Relaxed surfaces of BiPa2S6 (P-1)

Miller indices refer to the conventional cell with roughly a = 8.5 Å, b = 7.5 Å, c = 7.9 Å, alpha = 90.0°, beta = 117.9°, gamma = 116.2°. A slab's termination, or an adsorbate's site, needn't be the most stable one. Unless it was free, the lattice is the bulk crystal's, which may come from another functional.

A (1-20) slab (6 Bi, 12 Pa and 36 S atoms), relaxed in r2SCAN+rVV10 with the first 22 atoms held:
54
Lattice="7.9218 0 0 0.0089 12.9506 0 0 0 26.8561" pbc="T T F"
S 0.99 10.919 11.492
S 4.955 10.971 11.488
S 2.983 8.508 11.626
S 6.94 8.456 11.629
S 6.954 0.538 12.345
S 2.96 0.572 12.308
S 2.998 3.909 12.565
S 6.917 3.918 12.616
Pa 4.942 2.12 13.401
Bi 2.353 6.5 13.43
Bi 5.575 6.453 13.426
Pa 6.916 10.752 13.402
Pa 1.011 2.201 13.454
Pa 2.986 10.833 13.455
S 1.011 9.035 14.24
S 4.93 9.044 14.291
S 0.974 12.415 14.511
S 4.968 12.381 14.548
S 4.945 4.445 15.23
S 0.988 4.497 15.227
S 2.973 1.982 15.368
S 6.938 2.034 15.364
S 0.984 4.148 7.948
S 4.982 4.263 7.928
S 2.996 7.066 8.524
S 6.931 7.14 8.497
S 6.875 10.287 8.724
S 2.871 10.199 8.758
Pa 2.984 4.427 9.635
Pa 6.929 4.436 9.669
Pa 0.996 8.514 9.702
Pa 4.939 8.612 9.713
Bi 6.41 12.757 9.761
Bi 1.66 12.889 9.814
S 4.961 2.532 10.503
S 0.986 2.507 10.581
S 1.002 5.916 10.847
S 4.952 5.969 10.802
S 6.926 7.037 16.009
S 2.975 6.983 16.054
S 6.941 10.446 16.275
S 2.967 10.421 16.353
Bi 6.268 0.064 17.042
Bi 1.518 0.195 17.095
Pa 2.989 4.341 17.143
Pa 6.931 4.439 17.155
Pa 0.999 8.516 17.187
Pa 4.944 8.526 17.221
S 1.053 2.666 18.132
S 5.057 2.754 18.099
S 4.932 5.887 18.332
S 0.997 5.812 18.359
S 2.946 8.69 18.928
S 6.944 8.805 18.908
